Relaxed structures: CaTiP2O8

One point defect at a time was put into CaTiP2O8: P vacancy; P interstitial. The perfect cell has 36 atoms. Its lattice was held, and the atoms relaxed.

A neutral P vacancy in CaTiP2O8 (C2/m), 36-atom cell, spin-polarized, relaxed in HSE06:
35
Lattice="-8.0428 0 0.002 3.8963 -2.609 7.052 -0.1251 5.218 7.053" pbc="T T T"
O -2.253 0.197 0.6
P -2.938 0.056 1.93
O -3.884 1.234 2.17
O -7.753 1.291 2.156
O -1.911 0.047 3.102
Ti -0.17 0.01 3.539
Ti -4.13 2.484 3.79
O -6.112 -0.18 3.99
O -2.198 2.655 3.996
O -4.579 -1.337 5.044
O -0.357 -1.245 4.993
O -0.308 1.334 4.971
O -5.798 -0.765 5.093
O -4.309 1.504 5.109
P -1.175 2.631 5.11
O -1.703 2.719 6.519
O -1.855 -2.407 6.564
Ca -4.062 2.627 7.04
Ca -0.079 4.918 7.088
Ca -0.377 -0.042 7.18
O -6.42 2.755 7.623
O -2.514 0.114 7.669
P 0.982 2.589 8.978
P -3.051 0.008 9.062
O 0.156 1.323 9.063
O -3.82 3.926 9.1
O -4.021 1.225 9.21
O 0.079 3.852 9.243
O 2.023 2.627 10.123
O -2.057 0.052 10.194
Ti -4.219 2.576 10.536
O -2.452 2.757 11.137
O 3.663 1.247 11.962
O -0.508 1.47 12.082
P -1.384 2.709 12.244

A neutral P vacancy in CaTiP2O8 (C2/m), 36-atom cell, spin-polarized, relaxed in PBEsol:
35
Lattice="-8.0177 0 0.0123 3.8748 -2.617 6.9668 -0.134 5.2341 6.973" pbc="T T T"
O -2.247 0.235 0.568
P -2.937 0.066 1.905
O -3.911 1.239 2.142
O -7.726 1.281 2.108
O -1.919 0.058 3.092
Ti -0.151 0.008 3.51
Ti -4.121 2.486 3.747
O -6.104 -0.169 3.922
O -2.187 2.669 3.925
O -4.565 -1.351 5.012
O -0.323 -1.262 4.962
O -0.313 1.332 4.957
O -5.777 -0.739 5.066
O -4.275 1.483 5.077
P -1.175 2.648 5.067
O -1.864 -2.406 6.529
O -1.719 2.783 6.478
Ca -4.063 2.624 6.966
Ca -0.1 4.912 7.014
Ca -0.358 -0.077 7.092
O -2.488 0.136 7.549
O -6.423 2.775 7.513
P -3.051 0.009 8.941
O 0.13 1.303 8.948
P 0.947 2.589 8.864
O -3.831 3.939 8.98
O -4.051 1.223 9.074
O 0.02 3.847 9.131
O 1.987 2.638 10.025
O -2.082 0.06 10.111
Ti -4.214 2.584 10.405
O -2.441 2.771 10.996
O -4.347 1.249 11.836
O -0.513 1.452 11.973
P -1.383 2.711 12.126

A neutral P vacancy in CaTiP2O8 (C2/m), 36-atom cell, spin-polarized, relaxed in r2SCAN:
35
Lattice="-7.9894 0 0.04 3.8371 -2.6162 6.9767 -0.1576 5.2323 6.9967" pbc="T T T"
O -2.27 0.227 0.589
P -2.954 0.061 1.921
O -7.717 1.283 2.131
O -3.919 1.229 2.164
O -1.937 0.06 3.102
Ti -0.172 0.007 3.514
Ti -4.119 2.485 3.774
O -6.073 -0.16 3.956
O -2.181 2.666 3.956
O -4.54 -1.34 5.047
O -0.326 -1.267 4.96
O -0.311 1.334 4.961
O -5.76 -0.733 5.094
O -4.274 1.477 5.093
P -1.169 2.644 5.085
O -1.851 -2.382 6.539
O -1.706 2.761 6.493
Ca -4.051 2.595 7.014
Ca -0.114 4.932 7.038
Ca -0.399 -0.085 7.111
O -2.544 0.156 7.595
O -6.431 2.775 7.585
P 0.905 2.591 8.897
P -3.094 0.012 8.985
O 0.091 1.313 8.981
O -3.858 3.935 9.026
O -4.091 1.215 9.136
O -0.015 3.847 9.159
O -2.122 0.059 10.141
O 1.93 2.64 10.062
Ti -4.24 2.582 10.466
O -2.455 2.762 11.041
O -4.364 1.245 11.897
O -0.545 1.454 12.023
P -1.403 2.711 12.165

A neutral P interstitial in CaTiP2O8 (C2/m), 36-atom cell, spin-polarized, relaxed in HSE06:
37
Lattice="-8.0428 0 0.002 3.8963 -2.609 7.052 -0.1251 5.218 7.053" pbc="T T T"
P -2.986 -0.017 1.864
O -3.728 1.301 2.025
O -7.823 1.39 2.03
O -1.831 -0.048 2.886
Ti -0.036 -0.01 3.427
Ti -4.121 2.604 3.581
O -6.256 0.011 3.876
O -2.272 2.601 4.052
O -0.241 -1.407 4.724
O -4.39 -1.289 4.767
O -0.236 1.376 4.798
P -5.3 -0.046 5.069
O -4.472 1.237 5.107
P -1.174 2.576 5.089
O -2.004 -2.196 6.336
P -2.554 -0.497 6.411
O 2.089 -0.346 6.383
O -1.653 2.463 6.517
Ca 3.533 -2.502 6.964
Ca 0.114 0.469 7.078
Ca -4.015 2.739 7.054
O -2.64 4.973 7.504
O -6.41 2.43 7.571
O -1.984 -0.111 7.97
P 0.99 2.623 8.925
O -3.812 1.285 9.012
O 0.256 3.986 8.969
P -3.002 -0.006 9.165
O 0.004 1.481 9.184
O -4.033 3.975 9.186
O 2.016 2.568 10.066
O -2.163 0.013 10.398
Ti -4.244 2.609 10.531
O -2.373 2.627 10.925
O 3.537 1.285 11.985
P -1.36 2.682 12.047
O -0.643 1.365 12.231

A neutral P interstitial in CaTiP2O8 (C2/m), 36-atom cell, spin-polarized, relaxed in PBEsol:
37
Lattice="-8.0177 0 0.0123 3.8748 -2.617 6.9668 -0.134 5.2341 6.973" pbc="T T T"
O -2.532 -0.097 0.419
P -3.008 -0.007 1.853
O -7.79 1.371 1.983
O -3.797 1.305 2.099
O -1.865 -0.037 2.893
Ti -0.044 -0.017 3.388
Ti -4.101 2.615 3.534
O -6.21 0.021 3.804
O -2.286 2.629 3.993
O -4.325 -1.276 4.73
O -0.197 -1.405 4.75
O -0.245 1.39 4.786
P -5.246 -0.032 4.995
O -4.399 1.273 4.999
P -1.191 2.592 5.076
O -2.038 -2.226 6.271
P -2.544 -0.486 6.304
O 2.144 -0.274 6.334
O -1.746 2.456 6.485
Ca 3.514 -2.464 6.879
Ca 0.125 0.425 6.963
Ca -4.068 2.703 6.989
O -6.437 2.384 7.471
O -1.936 -0.123 7.871
P 0.952 2.611 8.829
O 0.177 3.958 8.847
O -3.818 1.267 8.882
P -2.995 -0.023 9.047
O -4.05 3.974 9.015
O -0.028 1.431 9.11
O 1.972 2.579 9.978
O -2.154 0.011 10.304
Ti -4.221 2.594 10.404
O -2.326 2.635 10.745
O 3.498 1.3 11.91
P -1.347 2.692 11.909
O -0.625 1.349 12.075

A neutral P interstitial in CaTiP2O8 (C2/m), 36-atom cell, spin-polarized, relaxed in r2SCAN:
37
Lattice="-7.9894 0 0.04 3.8371 -2.6162 6.9767 -0.1576 5.2323 6.9967" pbc="T T T"
P -3.012 -0.009 1.859
O -7.799 1.389 2.033
O -3.769 1.308 2.056
O -1.875 -0.044 2.9
Ti -0.058 -0.014 3.4
Ti -4.103 2.617 3.563
O -6.202 0.021 3.837
O -2.263 2.612 4.007
O -0.212 -1.402 4.745
O -4.35 -1.284 4.755
O -0.244 1.38 4.796
P -5.253 -0.036 5.035
O -4.414 1.253 5.056
P -1.179 2.586 5.077
O -2.006 -2.228 6.307
O 2.098 -0.303 6.328
P -2.548 -0.508 6.367
O -1.704 2.472 6.492
Ca 3.476 -2.509 6.883
Ca 0.099 0.423 7.012
Ca -4.047 2.728 7.021
O -2.689 5.064 7.435
O -6.437 2.416 7.531
O -1.995 -0.116 7.928
P 0.909 2.621 8.849
O -3.851 1.276 8.933
O 0.153 3.975 8.879
P -3.04 -0.012 9.106
O -0.073 1.463 9.117
O -4.085 3.986 9.08
O 1.918 2.58 10.003
O -2.208 0.017 10.352
Ti -4.255 2.609 10.457
O -2.362 2.644 10.816
O 3.475 1.285 11.908
P -1.37 2.691 11.958
O -0.649 1.365 12.12
